Relaxed point defects in Ca2HfO4 (Pbam)

Each is one defect in a periodic cell, named by the atoms that it adds and removes. Nearby atoms may have rearranged, and its site needn't be the most stable one. Unless it was free, the lattice is the bulk crystal's, which may come from another functional.

Ir in place of one Hf atom (Ca24Hf11IrO48, charge +2, atomic moments summing to 2.8 μB), loosely relaxed in HSE06:
84
Lattice="5.7093 0 9.7891 -5.7093 0 9.7891 5.7093 -9.8473 0" pbc="T T T"
Ir 5.709 -9.846 1.631
O 4.976 -8.064 1.631
Hf 2.855 -4.922 1.631
O 0.734 -1.78 1.631
O 6.935 -9.402 3.094
O -1.225 -0.443 3.095
O 4.142 -5.38 3.249
O 1.567 -4.465 3.249
Ca 3.208 -8.05 3.266
Ca 2.502 -1.795 3.266
O 4.92 -7.979 4.847
O 0.789 -1.866 4.847
O 2.067 -6.816 4.888
Hf 2.855 -4.922 4.892
O 3.643 -3.028 4.888
Hf 5.71 -9.846 4.956
O 6.991 -9.41 6.483
Ca 3.237 -8.042 6.525
Ca 0.378 -6.691 6.524
Ca 6.087 -6.69 6.526
O 4.136 -5.366 6.519
O 1.573 -4.479 6.519
Ca -0.377 -3.155 6.526
Ca 5.331 -3.154 6.524
Ca 2.472 -1.803 6.525
O -1.282 -0.434 6.483
O 4.931 -7.958 8.146
O 0.778 -1.887 8.146
Hf 5.709 -9.846 8.187
O 2.064 -6.822 8.167
O 7.776 -6.816 8.162
Hf 2.855 -4.922 8.154
O -2.067 -3.028 8.162
O 3.646 -3.022 8.167
O 7.01 -9.432 9.78
Ca 3.261 -8.028 9.802
Ca 8.918 -8.049 9.785
Ca 0.396 -6.675 9.778
Ca 6.088 -6.682 9.788
O -1.567 -5.379 9.801
O 4.138 -5.368 9.784
O 1.571 -4.477 9.784
O 7.277 -4.465 9.8
Ca -0.378 -3.163 9.788
Ca 5.314 -3.169 9.778
Ca -3.208 -1.796 9.785
Ca 2.448 -1.817 9.802
O -1.301 -0.412 9.78
O 1.225 -9.402 9.956
O 4.484 -0.443 9.956
Hf 5.709 -9.846 11.417
O 4.942 -7.949 11.42
O 2.058 -6.808 11.42
O 7.799 -6.827 11.42
Hf 2.855 -4.922 11.418
O -2.089 -3.017 11.42
O 3.652 -3.037 11.42
O 0.767 -1.896 11.421
Ca 3.261 -8.028 13.038
Ca 2.449 -1.816 13.038
O 7.007 -9.432 13.06
Ca 0.396 -6.676 13.062
Ca 6.087 -6.68 13.052
O 4.136 -5.367 13.055
O 1.573 -4.477 13.055
Ca -0.378 -3.164 13.052
Ca 5.314 -3.169 13.062
O -1.297 -0.412 13.06
Hf 5.709 -9.846 14.658
O 4.931 -7.958 14.693
O 2.063 -6.823 14.673
Hf 2.855 -4.923 14.688
O 3.646 -3.022 14.673
O 0.778 -1.886 14.693
Ca 3.237 -8.042 16.315
O 4.137 -5.367 16.321
O 1.572 -4.477 16.321
Ca 2.473 -1.803 16.315
O 6.993 -9.41 16.358
O -1.284 -0.435 16.358
Hf 5.709 -9.845 17.883
Hf 2.855 -4.922 17.946
O 4.92 -7.979 17.993
O 0.789 -1.865 17.993

Ir in place of one Hf atom (Ca24Hf11IrO48, charge +1, atomic moments summing to 1.9 μB), loosely relaxed in HSE06:
84
Lattice="5.7093 0 9.7891 -5.7093 0 9.7891 5.7093 -9.8473 0" pbc="T T T"
Ir 5.71 -9.845 1.631
O 4.98 -8.079 1.631
Hf 2.854 -4.923 1.631
O 0.73 -1.765 1.631
O 6.958 -9.402 3.189
O 4.148 -5.377 3.248
O 1.56 -4.469 3.248
O -1.246 -0.445 3.188
Ca 3.219 -8.076 3.272
Ca 2.491 -1.768 3.272
Hf 5.71 -9.846 4.909
O 4.921 -7.961 4.871
O 2.07 -6.818 4.886
Hf 2.854 -4.922 4.89
O 3.639 -3.027 4.887
O 0.789 -1.883 4.871
O 6.998 -9.41 6.503
Ca 3.239 -8.055 6.525
Ca 0.38 -6.698 6.523
Ca 6.089 -6.698 6.528
O 4.141 -5.36 6.519
O 1.568 -4.484 6.519
Ca -0.38 -3.147 6.528
Ca 5.329 -3.146 6.523
Ca 2.471 -1.789 6.526
O -1.289 -0.435 6.503
Hf 5.709 -9.846 8.16
O 4.929 -7.952 8.153
O 2.069 -6.822 8.161
O 7.78 -6.818 8.164
Hf 2.855 -4.922 8.155
O -2.071 -3.027 8.163
O 3.641 -3.022 8.162
O 0.78 -1.892 8.153
O 7.006 -9.422 9.783
Ca 3.246 -8.057 9.799
Ca 8.929 -8.077 9.779
Ca 0.401 -6.698 9.775
Ca 6.091 -6.694 9.789
O -1.561 -5.375 9.802
O 4.144 -5.359 9.785
O 1.565 -4.486 9.785
O 7.27 -4.47 9.802
Ca -0.382 -3.151 9.789
Ca 5.308 -3.146 9.776
Ca -3.22 -1.769 9.779
Ca 2.464 -1.788 9.799
O -1.297 -0.424 9.783
O 1.247 -9.403 9.862
O 4.463 -0.444 9.863
Hf 5.71 -9.846 11.417
O 4.934 -7.948 11.42
O 2.063 -6.813 11.42
O 7.808 -6.834 11.42
Hf 2.855 -4.922 11.42
O -2.099 -3.011 11.42
O 3.647 -3.031 11.42
O 0.775 -1.897 11.42
Ca 3.246 -8.055 13.041
Ca 2.464 -1.788 13.04
O 7.003 -9.422 13.057
Ca 0.402 -6.699 13.064
Ca 6.09 -6.691 13.05
O 4.143 -5.359 13.054
O 1.566 -4.485 13.054
Ca -0.382 -3.152 13.05
Ca 5.308 -3.144 13.064
O -1.294 -0.422 13.056
Hf 5.709 -9.846 14.683
O 4.929 -7.952 14.686
O 2.069 -6.822 14.679
Hf 2.855 -4.922 14.685
O 3.641 -3.022 14.678
O 0.781 -1.892 14.686
O 6.999 -9.409 16.338
Ca 3.239 -8.056 16.315
O 4.142 -5.361 16.321
O 1.567 -4.484 16.32
Ca 2.471 -1.788 16.314
O -1.29 -0.435 16.338
Hf 5.709 -9.846 17.93
Hf 2.854 -4.922 17.948
O 4.921 -7.961 17.969
O 0.788 -1.883 17.968

Ir in place of one Hf atom (Ca24Hf11IrO48, atomic moments summing to 1 μB), loosely relaxed in HSE06:
84
Lattice="5.7093 0 9.7891 -5.7093 0 9.7891 5.7093 -9.8473 0" pbc="T T T"
O 4.935 -8.002 1.625
Hf 2.856 -4.925 1.63
O 0.777 -1.848 1.635
Ir 0.004 0 1.632
Ca 3.241 -8.085 3.248
O -1.249 -0.449 3.205
O 7.002 -9.395 3.257
O 4.147 -5.37 3.253
O 1.564 -4.486 3.254
Ca 2.474 -1.748 3.256
Hf 5.731 -9.843 4.868
O 4.92 -7.963 4.881
O 2.075 -6.821 4.887
Hf 2.857 -4.925 4.889
O 3.639 -3.032 4.889
O 0.788 -1.894 4.886
O 7.002 -9.411 6.512
Ca 3.239 -8.071 6.519
Ca 0.384 -6.704 6.528
Ca 6.09 -6.703 6.521
O 4.144 -5.362 6.521
O 1.569 -4.493 6.522
Ca -0.381 -3.145 6.52
Ca 5.332 -3.146 6.528
Ca 2.473 -1.785 6.522
O -1.287 -0.436 6.509
Hf -0.004 -0.002 8.14
O 4.928 -7.954 8.153
O 2.075 -6.827 8.162
O 7.783 -6.817 8.16
Hf 2.858 -4.927 8.158
O -2.072 -3.028 8.162
O 3.637 -3.03 8.154
O 0.78 -1.896 8.153
O 1.253 -9.401 9.843
O 6.994 -9.422 9.783
Ca 3.241 -8.069 9.8
Ca 8.948 -8.102 9.793
Ca 0.388 -6.728 9.796
Ca 6.095 -6.697 9.786
O -1.561 -5.364 9.795
O 4.144 -5.359 9.787
O 1.569 -4.491 9.786
O 7.274 -4.48 9.795
Ca -0.382 -3.154 9.786
Ca 5.317 -3.11 9.795
Ca -3.238 -1.764 9.801
Ca 2.47 -1.781 9.792
O 4.421 -0.454 9.794
O -1.294 -0.426 9.784
O 4.936 -7.951 11.419
O 2.08 -6.817 11.418
O 7.793 -6.825 11.417
Hf 2.857 -4.925 11.42
O -2.08 -3.024 11.421
O 3.632 -3.032 11.42
O 0.776 -1.898 11.419
Hf 0.001 -0.001 11.419
Ca 3.244 -8.068 13.045
Ca 0.395 -6.74 13.043
Ca 5.324 -3.12 13.043
Ca 2.471 -1.781 13.039
O 7.007 -9.423 13.053
Ca 6.094 -6.695 13.051
O 4.144 -5.359 13.052
O 1.568 -4.49 13.051
Ca -0.382 -3.153 13.052
O -1.281 -0.427 13.055
O 4.933 -7.954 14.685
O 2.076 -6.819 14.684
Hf 2.856 -4.921 14.679
O 3.638 -3.022 14.676
O 0.784 -1.895 14.685
Hf 0.007 0.001 14.697
O 6.999 -9.413 16.33
Ca 3.24 -8.064 16.316
O 4.143 -5.356 16.316
O 1.569 -4.489 16.317
Ca 2.474 -1.778 16.318
O -1.289 -0.438 16.326
Hf 2.856 -4.923 17.949
O 4.926 -7.955 17.953
O 0.793 -1.887 17.957
Hf -0.019 -0.007 17.971

Ir in place of one Hf atom (Ca24Hf11IrO48, charge -1), loosely relaxed in HSE06:
84
Lattice="5.7093 0 9.7891 -5.7093 0 9.7891 5.7093 -9.8473 0" pbc="T T T"
Ir 5.71 -9.846 1.63
O 4.895 -7.913 1.631
Hf 2.854 -4.922 1.632
O 0.815 -1.932 1.631
Ca 3.257 -8.107 3.237
Ca 2.453 -1.737 3.237
O 7.015 -9.388 3.283
O 4.147 -5.35 3.263
O 1.561 -4.494 3.263
O -1.304 -0.458 3.283
Hf 5.71 -9.845 4.826
O 4.923 -7.95 4.893
O 2.077 -6.819 4.892
Hf 2.854 -4.922 4.888
O 3.633 -3.026 4.892
O 0.786 -1.894 4.893
O 7.002 -9.411 6.526
Ca 3.238 -8.075 6.517
Ca 0.386 -6.706 6.534
Ca 6.094 -6.705 6.516
O 4.146 -5.352 6.526
O 1.563 -4.492 6.526
Ca -0.385 -3.139 6.516
Ca 5.324 -3.138 6.534
Ca 2.471 -1.769 6.517
O -1.292 -0.433 6.526
Hf 5.709 -9.846 8.131
O 4.931 -7.948 8.153
O 2.081 -6.82 8.154
O 7.786 -6.819 8.158
Hf 2.854 -4.923 8.16
O -2.077 -3.026 8.158
O 3.628 -3.024 8.154
O 0.779 -1.897 8.153
O 1.305 -9.388 9.767
O 6.997 -9.417 9.788
Ca 3.24 -8.072 9.793
Ca 8.967 -8.108 9.813
Ca 0.384 -6.759 9.813
Ca 6.1 -6.698 9.785
O 4.145 -5.354 9.787
O -1.563 -5.349 9.788
O 1.564 -4.49 9.787
O 7.272 -4.495 9.787
Ca -0.39 -3.146 9.785
Ca 5.325 -3.086 9.813
Ca 2.469 -1.772 9.793
Ca -3.257 -1.737 9.813
O 4.404 -0.457 9.768
O -1.287 -0.427 9.788
Hf 5.71 -9.846 11.418
O 4.935 -7.947 11.42
O 2.093 -6.817 11.42
O 7.777 -6.815 11.42
Hf 2.855 -4.923 11.418
O -2.067 -3.03 11.42
O 3.616 -3.027 11.42
O 0.775 -1.897 11.42
Ca 3.24 -8.071 13.047
Ca 0.385 -6.759 13.027
Ca 5.324 -3.083 13.026
Ca 2.469 -1.772 13.047
O 6.995 -9.418 13.051
Ca 6.099 -6.696 13.054
O 4.142 -5.355 13.052
O 1.566 -4.491 13.052
Ca -0.39 -3.148 13.054
O -1.285 -0.427 13.051
Hf 5.709 -9.846 14.711
O 4.931 -7.948 14.686
O 2.081 -6.82 14.686
Hf 2.855 -4.922 14.682
O 3.628 -3.024 14.686
O 0.779 -1.896 14.686
O 7.003 -9.411 16.315
Ca 3.238 -8.075 16.323
O 4.148 -5.353 16.314
O 1.561 -4.491 16.314
Ca 2.471 -1.769 16.323
O -1.293 -0.434 16.315
O 4.924 -7.95 17.947
Hf 2.855 -4.922 17.949
O 0.785 -1.894 17.947
Hf 5.709 -9.846 18.013

Ir in place of one Hf atom (Ca24Hf11IrO48, charge -2, atomic moments summing to 1 μB), loosely relaxed in HSE06:
84
Lattice="5.7093 0 9.7891 -5.7093 0 9.7891 5.7093 -9.8473 0" pbc="T T T"
O 4.907 -7.998 1.589
Hf 2.866 -4.929 1.636
O 0.793 -1.884 1.649
Ir -0.043 -0.032 1.568
Ca 3.292 -8.111 3.228
O 4.158 -5.367 3.257
O 1.567 -4.514 3.266
Ca 2.502 -1.672 3.34
O -1.184 -0.471 3.286
O 7.478 -9.422 3.952
O 4.956 -7.972 4.884
O 2.106 -6.835 4.875
Hf 2.862 -4.927 4.904
O 3.649 -3.05 4.911
Hf 0.115 -0.006 4.888
O 0.79 -1.947 4.965
Ca 3.24 -8.111 6.51
Ca 0.391 -6.707 6.52
Ca 6.097 -6.735 6.539
O 4.154 -5.391 6.516
O 1.572 -4.552 6.541
Ca -0.365 -3.136 6.543
Ca 5.331 -3.132 6.512
O -1.312 -0.442 6.572
O 6.95 -9.386 6.674
Ca 2.544 -1.653 6.654
O 7.792 -6.815 8.143
O 4.879 -7.953 8.178
O 2.093 -6.864 8.167
Hf 2.868 -4.976 8.161
O 3.665 -3.12 8.154
O -2.097 -3.022 8.188
O 0.742 -1.916 8.199
Hf -0.055 -0.012 8.175
O 3.703 -0.34 8.76
O 1.178 -9.409 9.731
Ca 8.928 -8.179 9.724
O 6.886 -9.338 9.814
Ca 3.198 -8.114 9.823
Ca 0.371 -6.785 9.782
Ca 6.107 -6.771 9.795
O 4.152 -5.395 9.813
O -1.547 -5.338 9.796
O 1.578 -4.517 9.789
O 7.278 -4.508 9.799
Ca -0.405 -3.165 9.807
Ca 5.342 -3.188 9.803
Ca 2.448 -1.828 9.766
Ca -3.296 -1.741 9.815
O -1.358 -0.43 9.84
O 4.932 -7.945 11.442
O 2.073 -6.834 11.444
O 7.804 -6.821 11.419
Hf 2.856 -4.939 11.426
O 3.647 -3.051 11.41
O -2.087 -3.028 11.436
O 0.787 -1.907 11.408
Hf -0.001 -0.003 11.421
O 7.077 -9.425 12.99
Ca 6.132 -6.68 13.044
O 1.573 -4.484 13.047
Ca 2.523 -1.747 13.022
O -1.193 -0.478 13.038
Ca 3.313 -8.004 13.107
Ca 0.404 -6.748 13.057
O 4.141 -5.356 13.065
Ca -0.379 -3.111 13.054
Ca 5.352 -3.073 13.063
Hf 5.795 -9.836 14.663
O 4.996 -7.931 14.669
O 2.078 -6.753 14.728
Hf 2.858 -4.888 14.696
O 3.645 -3 14.684
O 0.853 -1.905 14.653
O -1.23 -0.48 16.091
O 7.012 -9.433 16.302
Ca 3.216 -8.184 16.289
O 4.159 -5.303 16.319
O 1.576 -4.462 16.337
Ca 2.466 -1.764 16.343
O 4.964 -7.889 17.887
Hf 2.869 -4.931 17.952
O 0.719 -1.899 17.965
Hf -0.154 -0.021 17.95

Ir in place of one Hf atom (Ca24Hf11IrO48, charge -3), relaxed in HSE06:
84
Lattice="5.7093 0 9.7891 -5.7093 0 9.7891 5.7093 -9.8473 0" pbc="T T T"
Ir -0.099 -0.059 1.465
O 4.89 -7.918 1.595
Hf 2.873 -4.929 1.644
O 0.818 -1.962 1.636
Ca 3.317 -8.146 3.206
O 4.171 -5.352 3.268
O 1.567 -4.514 3.278
Ca 2.475 -1.675 3.314
O -1.217 -0.492 3.302
O 7.405 -9.415 3.856
O 4.944 -7.966 4.892
O 2.111 -6.836 4.883
Hf 2.869 -4.926 4.903
O 3.644 -3.044 4.909
Hf 0.083 -0.011 4.857
O 0.793 -1.943 4.975
Ca 3.24 -8.115 6.515
Ca 0.398 -6.709 6.531
Ca 6.111 -6.743 6.535
O 4.165 -5.378 6.523
O 1.574 -4.541 6.548
Ca -0.368 -3.13 6.546
Ca 5.324 -3.123 6.517
O 6.937 -9.381 6.645
O -1.316 -0.448 6.579
Ca 2.544 -1.643 6.666
O 4.89 -7.948 8.176
O 2.109 -6.855 8.159
O 7.8 -6.82 8.152
Hf 2.871 -4.967 8.17
O 3.67 -3.104 8.177
O -2.101 -3.016 8.191
O 0.749 -1.908 8.209
Hf -0.042 -0.005 8.172
O 3.579 -0.267 8.604
O 1.226 -9.381 9.674
O 6.881 -9.316 9.824
Ca 8.956 -8.182 9.762
Ca 3.208 -8.113 9.82
Ca 0.387 -6.833 9.803
Ca 6.118 -6.777 9.802
O 4.155 -5.402 9.817
O -1.543 -5.328 9.794
O 1.576 -4.528 9.796
O 7.28 -4.534 9.798
Ca -0.401 -3.156 9.808
Ca 5.363 -3.182 9.835
Ca 2.491 -1.769 9.776
Ca -3.322 -1.695 9.83
O -1.349 -0.429 9.838
O 7.794 -6.815 11.431
Hf 2.858 -4.944 11.431
O 3.633 -3.06 11.416
O -2.071 -3.03 11.437
O 0.795 -1.902 11.403
Hf -0.007 -0.003 11.429
O 4.931 -7.943 11.455
O 2.096 -6.845 11.45
O 7.076 -9.424 12.986
Ca 0.403 -6.781 13.038
Ca 5.348 -3.038 13.048
Ca 2.526 -1.75 13.024
O -1.208 -0.477 13.04
Ca 3.308 -8.022 13.12
Ca 6.14 -6.686 13.055
O 4.147 -5.364 13.074
O 1.569 -4.5 13.053
Ca -0.379 -3.108 13.058
Hf 5.806 -9.834 14.678
O 4.994 -7.934 14.685
O 2.093 -6.774 14.737
Hf 2.863 -4.9 14.701
O 3.641 -3.007 14.695
O 0.859 -1.91 14.651
O -1.217 -0.513 16.071
O 7.023 -9.434 16.301
O 4.171 -5.299 16.324
O 1.572 -4.468 16.336
Ca 3.229 -8.22 16.351
Ca 2.459 -1.759 16.352
O 4.984 -7.887 17.89
Hf 2.871 -4.931 17.958
O 0.709 -1.908 17.959
Hf -0.179 -0.031 18.007
